Relaxed structures from a DFT study of these cases:
- rutile TiO2 with 1 Be for Ti and 2 interstitial H in 16 formula units; lowest arrangement found, stress-free
- anatase TiO2 with 1 Be for Ti and 2 interstitial H in 16 formula units; lowest arrangement found, stress-free

They can include metastable forms, forms that only their symmetry keeps from distorting, and reference structures, such as a clean host or a free molecule. Many lattices were held, and may come from another functional. Learned potentials proposed many of the starting structures, and made any amorphous part.

A crystal, started in the rutile structure (1 Be, 2 H, 32 O and 15 Ti atoms), loosely relaxed in PBEsol with the lattice free:
50
Lattice="4.6578 4.5863 5.8769 4.6374 4.5749 -5.8522 -4.6614 4.5785 -5.868" pbc="T T T"
O 0.714 8.244 -10.236
Ti 2.343 7.034 -7.427
O 0.83 8.255 -7.357
Ti -0.009 4.723 -5.919
Ti 4.557 4.66 -5.881
O 3.141 7.781 -5.884
O 1.388 10.529 -5.871
O 1.405 5.936 -5.846
Ti 4.644 9.221 -5.82
O 0.656 3.501 -4.398
O -0.939 5.538 -4.403
O 3.729 5.541 -4.39
Ti 2.269 6.876 -4.391
O 0.837 8.228 -4.396
O 5.479 8.266 -4.378
O 3.676 10.083 -4.384
H 5.561 11.867 -4.227
O -1.389 3.178 -2.97
O 1.394 5.93 -2.958
O 3.112 3.246 -2.94
Ti -0.027 4.74 -2.891
Ti 4.565 4.678 -2.884
O 6.008 5.984 -2.927
O 3.142 7.78 -2.904
Ti -0.026 9.11 -2.905
Ti 4.498 9.089 -2.91
O 1.412 10.527 -2.896
O 6.018 10.488 -2.922
Ti 2.195 2.365 -1.482
O 0.83 3.666 -1.464
O -0.987 5.503 -1.491
O 5.478 8.25 -1.46
O 3.721 10.105 -1.459
O 3.702 5.5 -1.422
Ti 6.88 6.903 -1.409
O 0.859 8.276 -1.427
Ti 2.304 6.938 -1.225
O 1.295 5.926 -0.114
O 1.383 1.396 0.014
O 3.169 3.236 0.016
Ti 4.583 4.558 0.033
O 7.775 7.818 0.025
O 3.263 7.781 0.07
Ti 2.29 2.293 1.478
O 3.844 5.582 1.499
Ti 6.949 6.873 1.497
Be 3.848 7.203 1.482
H 2.068 5.587 2.296
O 3.178 3.237 2.923
O 3.723 5.493 4.388

A crystal, started in the rutile structure (1 Be, 2 H, 32 O and 15 Ti atoms), loosely relaxed in PBEsol with the lattice free:
50
Lattice="4.6718 4.6097 5.8732 4.6324 4.6175 -5.8486 -4.6534 4.5991 -5.8792" pbc="T T T"
O 0.732 8.25 -10.269
O 1.424 10.598 -8.794
Ti -2.236 6.956 -7.364
Ti 2.331 7.085 -7.397
O 0.874 8.284 -7.372
Ti 2.431 11.515 -7.324
Ti 0.106 4.711 -5.918
O -3.206 5.987 -5.877
O 1.459 6.037 -5.858
O 3.207 7.891 -5.856
O 1.446 10.606 -5.837
O 0.913 3.74 -4.406
O -0.885 5.533 -4.416
O 3.757 5.598 -4.376
Ti -2.314 6.909 -4.413
Ti 2.267 6.898 -4.36
O 0.925 8.298 -4.402
O 5.528 8.291 -4.394
O 3.952 10.344 -4.359
Be 5.369 11.265 -4.412
O 6.16 10.608 -3.097
Ti -0.049 4.596 -2.982
O 3.177 3.282 -2.917
Ti 4.683 4.673 -2.921
O 1.445 6.039 -2.897
O 3.198 7.878 -2.924
Ti 4.562 9.076 -2.903
Ti 0.093 9.227 -2.925
O 1.483 10.605 -2.929
O -1.321 3.313 -2.793
O -0.865 5.56 -1.455
O 5.548 8.327 -1.467
O 3.86 10.218 -1.502
O 0.959 3.74 -1.443
O 3.739 5.553 -1.426
O 0.891 8.304 -1.433
Ti 2.245 6.836 -1.329
Ti 0.026 4.506 -0.057
O 3.25 7.981 -0.066
Ti -0.02 0.124 -0.027
O 3.234 3.222 0.021
O 1.348 6.054 0.042
O 7.834 7.873 0.009
Ti 4.592 4.709 0.091
H 2.683 8.127 0.731
O 3.788 5.437 1.528
Ti 6.937 6.973 1.461
H 2.358 5.634 2.29
O 3.229 3.208 2.933
O 3.759 5.535 4.385

A crystal, started in the rutile structure (1 Be, 2 H, 32 O and 15 Ti atoms), loosely relaxed in PBEsol with the lattice free:
50
Lattice="4.672 4.6151 5.8698 4.6515 4.6051 -5.846 -4.6506 4.5837 -5.862" pbc="T T T"
O 0.882 8.297 -10.285
O 1.448 10.546 -8.804
Ti 2.357 6.925 -7.366
O 0.85 8.211 -7.335
Ti 2.353 11.457 -7.295
O 1.405 5.931 -5.867
O 3.146 7.797 -5.864
Ti -0.033 9.091 -5.871
Ti -0.041 4.69 -5.814
Ti 4.526 9.097 -5.798
O 1.449 10.558 -5.848
O 0.831 3.647 -4.414
O -0.984 5.477 -4.436
O 3.729 5.551 -4.358
O 0.884 8.289 -4.377
O 5.466 8.27 -4.375
O 3.689 10.077 -4.355
Ti 2.258 6.75 -4.332
O 1.285 5.908 -3.079
O -1.491 3.192 -2.981
O 3.178 3.234 -2.935
Ti 4.594 4.545 -2.939
Ti 0.023 4.611 -2.89
Ti 4.712 9.377 -2.942
O 6.083 10.57 -2.931
O 3.129 7.826 -2.757
H 2.312 8.206 -2.305
Ti 2.283 2.316 -1.47
O 0.836 3.668 -1.46
O -0.934 5.492 -1.467
O 3.932 5.588 -1.469
O 5.329 8.101 -1.492
O 0.831 8.34 -1.497
O 3.75 10.148 -1.454
Be 3.907 7.172 -1.439
H 1.168 6.532 -0.76
O 3.289 7.775 -0.05
Ti 0.033 9.153 -0.059
O 1.382 1.407 -0.022
O 3.181 3.233 -0.015
O 1.277 5.971 0.049
O 7.832 7.84 -0.009
Ti 2.418 6.96 1.323
O 3.72 5.517 1.428
Ti 2.231 2.258 1.489
Ti 6.859 6.911 1.463
O 3.158 3.232 2.92
Ti 4.577 4.586 2.916
O 6.057 6.015 2.945
O 3.718 5.543 4.388

A crystal, started in the rutile structure (1 Be, 2 H, 32 O and 15 Ti atoms), loosely relaxed in PBEsol with the lattice free:
50
Lattice="4.591 4.6438 5.8642 4.6061 4.6396 -5.8727 -4.5867 4.6353 -5.861" pbc="T T T"
O 0.969 8.344 -10.293
O -1.161 7.589 -8.804
Ti 0.092 9.249 -8.796
O 1.436 10.62 -8.814
Ti 2.408 6.854 -7.365
O 0.977 8.35 -7.335
Ti 2.457 11.471 -7.321
O -3.152 5.933 -5.908
O 1.422 5.976 -5.914
O -1.305 7.746 -5.891
O 3.219 7.784 -5.852
Ti 0.051 9.108 -5.884
O 3.244 12.413 -5.888
O 1.468 10.567 -5.847
Ti 4.56 9.205 -5.666
Ti 2.298 6.777 -4.46
O 0.972 3.675 -4.406
O -0.861 5.425 -4.437
O 3.696 5.436 -4.406
O 0.935 8.287 -4.393
O 3.741 10.146 -4.317
Ti 0.021 4.572 -2.958
H 3.169 8.733 -3.033
O -1.307 3.128 -2.946
O 1.414 5.979 -2.949
O -1.342 7.758 -2.938
O 3.229 7.75 -2.938
Ti 0.047 9.202 -2.942
O 1.402 10.613 -2.943
Be 4.343 10.787 -2.942
O 5.946 10.821 -2.949
H 4.907 7.963 -2.163
O 3.758 10.144 -1.55
O 0.984 3.673 -1.508
O -0.861 5.425 -1.466
O 3.695 5.444 -1.496
O 0.919 8.287 -1.487
Ti 2.208 2.311 -1.443
Ti 2.266 6.791 -1.426
O 5.526 8.152 -1.406
Ti 4.497 9.282 -0.135
O 1.395 5.998 0.017
O 3.197 7.793 -0.038
Ti 0.084 9.165 0.012
O 1.015 3.584 1.288
Ti 6.784 6.92 1.407
Ti 2.285 2.309 1.48
O 3.694 5.456 1.452
Ti 2.392 6.862 1.467
O 3.694 5.464 4.373

A crystal, started in the rutile structure (1 Be, 2 H, 32 O and 15 Ti atoms), loosely relaxed in PBEsol with the lattice free:
50
Lattice="4.5901 4.6393 5.8727 4.6141 4.635 -5.888 -4.5753 4.6201 -5.8693" pbc="T T T"
O 0.945 8.467 -10.272
Ti -2.225 6.933 -7.37
Ti 2.271 6.934 -7.435
O 0.937 8.452 -7.351
Ti 2.472 11.599 -7.282
O 1.372 6.073 -5.912
O 3.187 7.885 -5.843
Ti 4.628 9.107 -5.765
Ti 2.195 6.902 -4.502
O 0.904 3.799 -4.415
O -0.936 5.552 -4.363
O 3.658 5.577 -4.414
Ti -2.146 6.944 -4.441
O 5.503 8.336 -4.372
O 0.938 8.402 -4.38
O 3.72 10.291 -4.41
H 4.437 10.553 -3.764
Ti 4.584 4.655 -2.967
H 3.144 8.843 -3.01
O 5.996 10.857 -2.98
O -1.348 3.249 -2.918
O 3.21 3.275 -2.937
Ti 0.007 4.658 -2.914
O 1.397 6.105 -2.933
O 5.812 6.292 -2.946
Be 4.967 7.756 -2.943
O -1.344 7.873 -2.922
O 3.317 7.867 -2.948
O -0.927 5.548 -1.475
O 3.674 5.588 -1.453
O 5.501 8.316 -1.511
O 0.932 8.418 -1.465
O 0.902 3.802 -1.429
Ti 2.18 6.896 -1.371
O 3.607 10.252 -1.337
Ti 4.579 9.209 -0.212
Ti 0.037 0.132 0.008
O 1.352 1.491 0.011
O 3.211 3.297 0.023
Ti 4.605 4.709 -0.039
O 1.374 6.087 0.042
O 6.019 6.084 0.026
O 3.189 7.876 -0.022
O 7.795 7.93 -0.009
O 3.7 5.589 1.474
Ti 2.349 6.985 1.509
Ti 6.797 7.061 1.458
Ti 4.579 4.654 2.932
O 5.975 6.112 2.938
O 3.668 5.581 4.4

A crystal, started in the rutile structure (1 Be, 2 H, 32 O and 15 Ti atoms), relaxed in PBEsol with the lattice free:
50
Lattice="4.6469 4.6141 5.8617 4.6706 4.5926 -5.8634 -4.632 4.5777 -5.845" pbc="T T T"
Ti 0.106 9.072 -11.552
O 0.872 8.287 -10.113
O 0.923 8.284 -7.276
Ti 2.387 6.777 -7.209
Ti 2.317 11.435 -7.216
Ti -0.027 4.671 -5.85
O 1.461 5.924 -5.811
O -3.214 5.954 -5.765
O 3.189 7.775 -5.821
Ti 0.027 9.062 -5.782
Ti 4.704 9.222 -5.797
O 1.49 10.549 -5.805
O 0.711 3.47 -4.298
O -0.87 5.521 -4.337
O 3.757 5.519 -4.346
Ti -2.306 6.875 -4.305
Ti 2.408 6.924 -4.286
O 0.903 8.197 -4.32
O 5.533 8.25 -4.342
O 3.767 10.08 -4.335
Ti 2.396 11.439 -4.306
H -2.29 3.632 -3.46
H 5.726 11.252 -3.53
O -1.488 3.208 -3.027
O 3.178 3.217 -2.87
O 1.465 5.932 -2.882
O 6.08 6.003 -2.88
Ti 4.65 9.078 -2.869
Ti 4.58 4.636 -2.825
Ti 0.108 4.721 -2.84
O 3.216 7.788 -2.842
Ti -0.022 9.132 -2.849
O 1.499 10.519 -2.842
O 5.924 10.597 -2.807
Ti 2.222 2.27 -1.414
O 0.816 3.604 -1.435
O -0.931 5.475 -1.442
O 3.753 5.513 -1.366
O 0.927 8.273 -1.359
O 5.574 8.303 -1.422
O 3.711 10.059 -1.371
Ti 2.341 6.901 -1.173
O 1.346 5.88 -0.078
O 3.2 3.221 0.056
O 3.339 7.772 0.113
O 7.867 7.817 0.072
O 3.958 5.576 1.532
Be 3.922 7.161 1.503
O 3.219 3.227 2.973
O 3.741 5.535 4.408

A crystal, started in the rutile structure (1 Be, 2 H, 32 O and 15 Ti atoms), relaxed in r2SCAN+rVV10 with the lattice free:
50
Lattice="4.6461 4.605 5.8791 4.6654 4.5881 -5.8809 -4.6269 4.5689 -5.8659" pbc="T T T"
Ti 0.098 9.067 -11.603
O 0.857 8.284 -10.159
O 1.451 10.557 -8.752
O 0.92 8.258 -7.301
Ti 2.375 6.775 -7.231
Ti -0.027 4.664 -5.867
O -3.208 5.943 -5.788
O 1.461 5.916 -5.826
O 3.185 7.769 -5.836
Ti 0.027 9.061 -5.814
Ti 4.7 9.208 -5.818
O 1.491 10.525 -5.826
O 3.748 5.521 -4.353
O 5.52 8.23 -4.354
O 0.709 3.468 -4.314
O -0.864 5.517 -4.348
Ti 2.401 6.92 -4.301
O 0.898 8.185 -4.334
O 3.767 10.067 -4.345
Ti 2.396 11.424 -4.338
H 5.797 11.156 -3.577
H -2.258 3.651 -3.444
O -1.48 3.207 -3.03
O 3.168 3.218 -2.879
Ti 4.575 4.615 -2.855
Ti 0.114 4.718 -2.85
O 1.468 5.923 -2.881
Ti -0.017 9.12 -2.866
Ti 4.635 9.059 -2.879
O 1.498 10.496 -2.852
O 3.209 7.78 -2.846
O 5.952 10.551 -2.824
Ti 2.222 2.264 -1.426
O 0.816 3.601 -1.437
O -0.921 5.471 -1.443
O 3.754 5.507 -1.369
Ti 6.937 6.847 -1.391
O 0.921 8.25 -1.364
O 5.56 8.282 -1.421
O 3.719 10.052 -1.379
Ti 2.339 6.881 -1.168
O 1.354 5.869 -0.054
O 3.194 3.221 0.059
O 3.329 7.767 0.122
O 7.85 7.811 0.075
Ti 2.324 2.301 1.534
O 3.944 5.572 1.537
Be 3.906 7.145 1.503
O 3.209 3.226 2.986
O 3.744 5.532 4.424

A crystal, started in the rutile structure (1 Be, 2 H, 32 O and 15 Ti atoms), relaxed in LDA with the lattice free:
50
Lattice="4.5998 4.5682 5.818 4.627 4.5437 -5.8202 -4.5874 4.5313 -5.799" pbc="T T T"
Ti 0.114 8.978 -11.471
O 0.877 8.183 -10.027
Ti 2.36 6.716 -7.165
O 0.923 8.19 -7.219
Ti -0.02 4.617 -5.799
O 1.452 5.86 -5.763
O 3.161 7.702 -5.775
O 1.469 10.434 -5.756
O -3.182 5.883 -5.717
Ti 0.039 8.985 -5.735
Ti 4.654 9.114 -5.75
O 0.704 3.429 -4.266
O -0.859 5.47 -4.301
O 3.727 5.457 -4.317
Ti -2.284 6.811 -4.276
Ti 2.38 6.847 -4.254
O 0.891 8.105 -4.281
O 5.481 8.157 -4.305
O 3.729 9.979 -4.299
Ti 2.365 11.323 -4.276
H -2.297 3.589 -3.456
H 5.661 11.165 -3.518
O -1.481 3.183 -3.008
O 1.457 5.864 -2.852
O 6.019 5.933 -2.857
O 3.147 3.187 -2.846
Ti 4.545 4.592 -2.808
Ti 0.095 4.666 -2.813
O 3.186 7.709 -2.817
Ti -0.014 9.05 -2.822
Ti 4.6 8.996 -2.845
O 1.479 10.403 -2.82
O 5.866 10.499 -2.794
Ti 2.217 2.251 -1.404
O 0.801 3.556 -1.423
O -0.926 5.422 -1.425
O 3.721 5.456 -1.352
Ti 6.888 6.798 -1.37
O 5.525 8.218 -1.406
O 3.674 9.962 -1.362
O 0.918 8.181 -1.349
Ti 2.317 6.823 -1.17
O 1.334 5.813 -0.07
O 3.167 3.191 0.052
O 3.303 7.698 0.116
O 7.792 7.739 0.073
O 3.911 5.522 1.52
Be 3.872 7.09 1.493
O 3.184 3.194 2.959
O 3.708 5.478 4.386
